Relaxed structures from a DFT study of the recoil ejection of Cl from the surface of α-cristobalite SiO2(101) with 4.9 single silanols per nm², then modified (added HCl: 1.2 per nm²)

They can include metastable forms, forms that only their symmetry keeps from distorting, and reference structures, such as a clean host or a free molecule. Many lattices were held, and may come from another functional. Learned potentials proposed many of the starting structures, and made any amorphous part.

A slab (2 Cl, 18 H, 64 O and 32 Si atoms), relaxed in r2SCAN with the first 40 atoms held:
116
Lattice="12.8567 0 0 -2.0524 12.6918 0 0 0 23.7" pbc="T T F"
H 7.08 2.814 2
H 3.353 5.987 2
H -0.375 9.16 2
H 8.755 12.333 2
H 1.73 0.184 2.474
H 10.859 3.357 2.474
H 7.132 6.53 2.474
H 3.405 9.703 2.474
O 5.86 1.102 3.332
O 2.133 4.275 3.332
O 11.262 7.448 3.332
O 7.535 10.621 3.332
Si 6.589 2.542 3.355
Si 2.862 5.715 3.355
Si -0.866 8.888 3.355
Si 8.264 12.061 3.355
Si 2.254 0.295 3.843
O 9.267 0.518 3.773
Si 11.383 3.467 3.843
O 5.539 3.691 3.773
Si 7.656 6.64 3.843
O 1.812 6.864 3.773
Si 3.929 9.813 3.843
O 10.941 10.037 3.773
O 0 2.816 3.898
O 9.129 5.989 3.898
O 5.402 9.162 3.898
O 1.675 12.335 3.898
Si 5.232 0.017 4.345
O 2.383 1.84 4.29
Si 1.505 3.19 4.345
O 11.512 5.013 4.29
Si 10.634 6.363 4.345
O 7.785 8.186 4.29
Si 6.907 9.536 4.345
O 4.058 11.358 4.29
O 7.806 2.577 4.414
O 4.078 5.75 4.414
O 0.351 8.923 4.414
O 9.481 12.096 4.414
Si 5.375 4.893 4.847
Si 1.648 8.064 4.845
Si 9.103 1.717 4.854
O 10.402 2.68 4.864
O 6.683 5.844 4.865
O 2.953 9.016 4.862
Si 10.785 11.24 4.851
O -0.777 12.201 4.86
O 5.266 0.681 5.816
O 1.519 3.83 5.836
O 6.921 10.14 5.842
O 10.619 6.95 5.851
O 8.934 1.128 6.349
O 5.176 4.313 6.34
O 1.432 7.462 6.324
O 10.66 10.654 6.353
Si 4.731 0.401 7.31
O 0.177 2.179 7.329
Si 0.966 3.582 7.331
O 1.97 11.648 7.304
Si 10.146 6.797 7.379
Si 6.41 9.944 7.362
O 5.745 8.491 7.52
O 9.388 5.388 7.6
O 3.666 1.548 7.73
O 3.598 6.968 7.747
O 5.37 11.111 7.739
Si 5.784 4.479 7.829
O -0.027 4.767 7.8
Si 2.136 7.64 7.773
O 9.146 7.992 7.783
Si -1.574 10.87 7.839
Si 9.515 1.278 7.855
O 7.256 3.808 7.89
O 10.995 0.652 7.973
O -0.115 10.214 7.999
O 2.285 9.196 8.148
O 9.645 2.846 8.25
O -1.465 12.437 8.197
O 5.946 6.013 8.275
O 5.944 0.485 8.365
Si 12.509 1.05 8.365
O 2.188 3.585 8.398
Si 8.74 4.162 8.405
O 11.424 6.902 8.361
Si 5.028 7.348 8.418
O 7.679 10.087 8.366
Si 1.426 10.545 8.362
Si 3.502 2.743 8.797
O 4.803 3.687 8.846
Si -0.163 6.016 8.817
O 1.189 6.882 8.848
Si 8.959 9.228 8.805
O 8.52 0.533 8.88
O 10.283 10.132 8.872
Si 5.148 12.279 8.85
O 12.568 1.611 9.886
O 4.767 7.755 9.938
O 1.532 11.088 9.879
O 8.694 4.607 9.993
O -0.565 5.577 10.342
O 8.699 8.626 10.316
H 2.41 11.225 10.265
O 4.737 11.698 10.291
H 0.516 1.453 10.395
H 5.33 8.317 10.518
H 8.348 3.957 10.617
Cl 3.207 1.996 10.667
H 9.377 5.893 10.756
H 9.29 7.708 10.751
H 5.317 11.063 10.773
H 0.038 5.036 10.864
H 7.865 8.986 10.889
H 10.783 6.551 10.99
O 9.827 6.681 11.164
Cl 6.447 9.561 11.715
